Relaxed structures: Pm-3m HfIr3(110) on Fd-3m La2Hf2O7(110)

4 cells of HfIr3(110) on 1 of La2Hf2O7(110), with [001] along [1-10]; the film is strained by −3.3% and −3.3% in the plane and +2.2% along its normal. The learned potential PET-MAD placed the film on the substrate, for up to three pairs of terminations. DFT then relaxed up to 6 Å on each side of the interface, with the rest of the substrate held and the rest of the film rigid, and the same atoms of each slab alone.

The strained slab of Pm-3m HfIr3(110) alone (20 Hf and 60 Ir atoms), relaxed in r2SCAN+rVV10:
80
Lattice="7.5917 0 0 0 10.7363 0 0 0 25.6" pbc="T T F"
Hf 1.905 1.809 6.508
Hf 5.701 1.809 6.508
Ir 1.905 4.494 6.549
Ir 5.701 4.494 6.549
Hf 1.905 7.178 6.508
Hf 5.701 7.178 6.508
Ir 1.905 9.862 6.549
Ir 5.701 9.862 6.549
Ir 0.007 0.454 7.812
Ir 3.803 0.454 7.812
Ir 0.007 3.165 7.812
Ir 3.803 3.165 7.812
Ir 0.007 5.822 7.812
Ir 3.803 5.822 7.812
Ir 0.007 8.533 7.812
Ir 3.803 8.533 7.812
Ir 1.905 1.809 9.224
Ir 5.701 1.809 9.224
Ir 1.905 7.177 9.224
Ir 5.701 7.177 9.224
Hf 1.905 4.493 9.322
Hf 5.701 4.493 9.322
Hf 1.905 9.861 9.322
Hf 5.701 9.861 9.322
Ir 0.007 0.471 10.709
Ir 3.803 0.471 10.709
Ir 0.007 3.148 10.709
Ir 3.803 3.148 10.709
Ir 0.007 5.839 10.709
Ir 3.803 5.839 10.709
Ir 0.007 8.516 10.709
Ir 3.803 8.516 10.709
Hf 1.905 1.808 12.124
Hf 5.701 1.808 12.124
Ir 1.905 4.493 12.123
Ir 5.701 4.493 12.123
Hf 1.905 7.177 12.124
Hf 5.701 7.177 12.124
Ir 1.905 9.862 12.123
Ir 5.701 9.862 12.123
Ir 0.006 0.467 13.543
Ir 3.802 0.467 13.543
Ir 0.007 3.153 13.54
Ir 3.803 3.153 13.54
Ir 0.006 5.835 13.543
Ir 3.802 5.835 13.543
Ir 0.007 8.521 13.54
Ir 3.803 8.521 13.54
Ir 1.907 1.81 14.943
Ir 5.702 1.81 14.943
Hf 1.903 4.494 14.946
Hf 5.699 4.494 14.946
Ir 1.907 7.178 14.943
Ir 5.702 7.178 14.943
Hf 1.903 9.862 14.946
Hf 5.699 9.862 14.946
Ir 0.006 0.467 16.36
Ir 3.802 0.467 16.36
Ir 0.008 3.152 16.363
Ir 3.804 3.152 16.363
Ir 0.006 5.835 16.36
Ir 3.802 5.835 16.36
Ir 0.008 8.52 16.363
Ir 3.804 8.52 16.363
Hf 1.904 1.81 17.754
Hf 5.7 1.81 17.754
Ir 1.908 4.495 17.831
Ir 5.704 4.495 17.831
Hf 1.904 7.178 17.754
Hf 5.7 7.178 17.754
Ir 1.908 9.863 17.831
Ir 5.704 9.863 17.831
Ir 0.01 0.462 19.082
Ir 3.806 0.462 19.082
Ir 0.007 3.158 19.079
Ir 3.803 3.158 19.079
Ir 0.01 5.831 19.082
Ir 3.806 5.831 19.082
Ir 0.007 8.526 19.079
Ir 3.803 8.526 19.079

The interface (40 Hf, 60 Ir, 20 La and 70 O atoms), relaxed in r2SCAN+rVV10:
190
Lattice="7.5917 0 0 0 10.7363 0 0 0 48" pbc="T T F"
O 1.687 8.109 7.121
O 5.905 8.106 7.126
La 3.79 9.571 7.331
Hf 7.59 9.229 7.465
O 1.476 0.012 7.682
O 6.118 0.011 7.68
O 3.797 0.723 8.959
La 1.924 6.697 9.093
La 5.668 6.697 9.091
O 3.793 8.301 9.148
O 0 2.124 9.213
O 3.796 5.185 9.202
O 0.001 5.505 9.23
Hf 1.805 1.203 9.283
Hf 5.788 1.2 9.283
O 0.002 8.545 9.277
O 2.256 2.701 10.648
O 5.335 2.703 10.645
O 1.581 10.7 10.784
O 6.01 10.699 10.787
La 7.59 4.045 10.948
Hf 3.795 4.097 10.973
Hf 0 9.323 11.175
La 3.795 9.255 11.189
O 2.236 5.364 11.47
O 5.355 5.362 11.472
O 1.579 8.074 11.461
O 6.014 8.072 11.458
O 3.796 0 12.994
La 1.898 1.342 12.994
La 5.694 1.342 12.994
O 0 2.684 12.994
O 3.796 3.165 12.994
O 0 5.849 12.994
Hf 1.898 6.71 12.994
Hf 5.694 6.71 12.994
O 3.796 7.572 12.994
O 0 10.256 12.994
O 2.238 5.368 14.552
O 5.354 5.368 14.552
O 1.558 8.052 14.552
O 6.034 8.052 14.552
La 0 4.026 14.892
Hf 3.796 4.026 14.892
Hf 0 9.394 14.892
La 3.796 9.394 14.892
O 1.558 0 15.232
O 6.034 0 15.232
O 2.238 2.684 15.232
O 5.354 2.684 15.232
O 3.796 0.481 16.79
Hf 1.898 1.342 16.79
Hf 5.694 1.342 16.79
O 0 2.203 16.79
O 3.796 4.887 16.79
O 0 5.368 16.79
La 1.898 6.71 16.79
La 5.694 6.71 16.79
O 3.796 8.052 16.79
O 0 8.533 16.79
O 1.558 0 18.348
O 6.034 0 18.348
O 2.238 2.684 18.348
O 5.354 2.684 18.348
La 0 4.026 18.688
Hf 3.796 4.026 18.688
Hf 0 9.394 18.688
La 3.796 9.394 18.688
O 2.238 5.368 19.027
O 5.354 5.368 19.027
O 1.558 8.052 19.027
O 6.034 8.052 19.027
O 0 5.879 20.535
O 3.796 0.033 20.559
La 1.915 1.401 20.553
La 5.677 1.401 20.553
O 0 2.717 20.626
O 3.796 3.172 20.618
Hf 1.886 6.674 20.578
Hf 5.705 6.674 20.578
O 3.796 7.575 20.591
O 0 10.292 20.581
O 2.217 5.328 22.102
O 5.375 5.328 22.101
O 1.543 8.032 22.141
O 6.049 8.032 22.141
Hf 0 9.335 22.426
La 3.795 9.295 22.393
Hf 3.796 4.104 22.614
La 0 4.005 22.672
O 1.608 10.727 22.776
O 5.984 10.727 22.776
O 2.265 2.713 22.977
O 5.328 2.713 22.976
Hf 1.831 1.224 24.272
Hf 5.761 1.224 24.271
O 0 2.075 24.34
O 0 5.501 24.335
O 3.796 8.198 24.34
O 3.797 5.161 24.354
La 1.941 6.673 24.397
La 5.653 6.675 24.395
O 0 8.84 24.371
O 3.796 0.64 24.497
O 1.508 0.134 26.025
O 6.084 0.134 26.025
La 3.796 9.608 26.225
O 1.685 8.126 26.267
O 5.907 8.126 26.268
Hf 0 9.368 26.306
Ir 1.815 0.194 28.182
Ir 5.777 0.194 28.181
Ir 1.905 2.847 28.299
Ir 5.688 2.847 28.299
Ir 1.906 5.459 28.324
Ir 5.687 5.459 28.324
Ir 1.873 8.123 28.27
Ir 5.72 8.123 28.27
Hf 3.796 1.454 29.589
Ir 0 4.156 29.645
Ir 0 9.513 29.594
Ir 3.796 9.519 29.552
Hf 0 1.48 29.651
Ir 3.796 4.152 29.664
Hf 0 6.832 29.674
Hf 3.796 6.841 29.658
Ir 1.904 0.128 30.994
Ir 5.689 0.128 30.994
Ir 1.908 2.81 31.038
Ir 5.685 2.81 31.038
Ir 1.906 8.189 31.034
Ir 5.687 8.189 31.034
Ir 1.903 5.493 31.056
Ir 5.689 5.493 31.056
Ir 3.796 1.459 32.444
Ir 0 1.458 32.454
Hf 0.001 4.154 32.483
Hf 3.796 4.154 32.495
Ir 0 6.86 32.467
Ir 3.796 6.856 32.465
Hf 0 9.53 32.456
Hf 3.796 9.53 32.461
Ir 1.898 0.132 33.88
Ir 5.694 0.132 33.88
Ir 1.898 2.814 33.884
Ir 5.694 2.814 33.884
Ir 1.898 5.5 33.88
Ir 5.694 5.5 33.88
Ir 1.898 8.182 33.884
Ir 5.694 8.182 33.884
Hf 0.001 1.472 35.3
Hf 3.797 1.472 35.3
Ir 0.001 4.157 35.3
Ir 3.796 4.157 35.3
Hf 0.001 6.84 35.3
Hf 3.797 6.84 35.3
Ir 0.001 9.525 35.3
Ir 3.796 9.525 35.3
Ir 1.899 0.137 36.712
Ir 5.694 0.137 36.712
Ir 1.899 2.807 36.708
Ir 5.694 2.807 36.708
Ir 1.899 5.505 36.712
Ir 5.694 5.505 36.712
Ir 1.899 8.175 36.708
Ir 5.694 8.175 36.708
Hf 0 4.156 38.114
Hf 3.796 4.156 38.114
Hf 0 9.524 38.114
Hf 3.796 9.524 38.114
Ir 0.002 1.472 38.175
Ir 3.798 1.472 38.175
Ir 0.002 6.84 38.175
Ir 3.798 6.84 38.175
Ir 1.899 0.125 39.587
Ir 5.695 0.125 39.587
Ir 1.899 2.817 39.591
Ir 5.695 2.817 39.591
Ir 1.899 5.493 39.587
Ir 5.695 5.493 39.587
Ir 1.899 8.185 39.591
Ir 5.695 8.185 39.591
Hf 0.001 1.472 40.902
Hf 3.797 1.472 40.902
Ir 0.002 4.154 40.888
Ir 3.798 4.154 40.888
Hf 0.001 6.84 40.902
Hf 3.797 6.84 40.902
Ir 0.002 9.522 40.888
Ir 3.798 9.522 40.888

The strained slab of Pm-3m HfIr3(110) alone (20 Hf and 60 Ir atoms), relaxed in r2SCAN+rVV10:
80
Lattice="7.5917 0 0 0 10.7363 0 0 0 25.6" pbc="T T F"
Ir 1.899 0.169 6.487
Ir 5.695 0.168 6.487
Ir 1.899 2.851 6.487
Ir 5.695 2.852 6.487
Ir 1.899 5.537 6.487
Ir 5.695 5.537 6.487
Ir 1.899 8.22 6.487
Ir 5.695 8.22 6.487
Hf 0.001 1.51 7.803
Hf 3.797 1.51 7.803
Ir 0.001 4.194 7.83
Ir 3.797 4.194 7.83
Hf 0.001 6.878 7.803
Hf 3.797 6.878 7.803
Ir 0.001 9.562 7.83
Ir 3.797 9.562 7.83
Ir 1.899 0.166 9.22
Ir 5.695 0.166 9.22
Ir 1.899 2.854 9.22
Ir 5.695 2.854 9.22
Ir 1.899 5.534 9.22
Ir 5.695 5.534 9.22
Ir 1.899 8.222 9.22
Ir 5.695 8.222 9.22
Ir 0.001 1.51 10.64
Ir 3.797 1.51 10.64
Ir 0.001 6.878 10.64
Ir 3.797 6.878 10.64
Hf 0.001 4.194 10.665
Hf 3.797 4.194 10.665
Hf 0.001 9.562 10.665
Hf 3.797 9.562 10.665
Ir 1.899 0.169 12.059
Ir 5.695 0.169 12.059
Ir 1.899 2.851 12.062
Ir 5.695 2.851 12.062
Ir 1.899 5.537 12.059
Ir 5.695 5.537 12.059
Ir 1.899 8.219 12.062
Ir 5.695 8.219 12.062
Hf 0.001 1.509 13.479
Hf 3.797 1.509 13.479
Ir 0.001 4.194 13.478
Ir 3.797 4.194 13.478
Hf 0.001 6.877 13.479
Hf 3.797 6.877 13.479
Ir 0.001 9.562 13.478
Ir 3.797 9.562 13.478
Ir 1.899 0.174 14.89
Ir 5.695 0.174 14.89
Ir 1.899 2.844 14.887
Ir 5.695 2.844 14.887
Ir 1.899 5.542 14.89
Ir 5.695 5.542 14.89
Ir 1.899 8.212 14.887
Ir 5.695 8.212 14.887
Hf 0.001 4.193 16.292
Hf 3.796 4.193 16.292
Hf 0.001 9.561 16.292
Hf 3.796 9.561 16.292
Ir 0.003 1.509 16.353
Ir 3.798 1.509 16.353
Ir 0.003 6.877 16.353
Ir 3.798 6.877 16.353
Ir 1.899 0.162 17.765
Ir 5.695 0.162 17.765
Ir 1.9 2.854 17.769
Ir 5.696 2.854 17.769
Ir 1.899 5.53 17.765
Ir 5.695 5.53 17.765
Ir 1.9 8.222 17.769
Ir 5.696 8.222 17.769
Hf 0.002 1.509 19.081
Hf 3.797 1.509 19.081
Ir 0.003 4.191 19.067
Ir 3.798 4.191 19.067
Hf 0.002 6.877 19.081
Hf 3.797 6.877 19.081
Ir 0.003 9.559 19.067
Ir 3.798 9.559 19.067
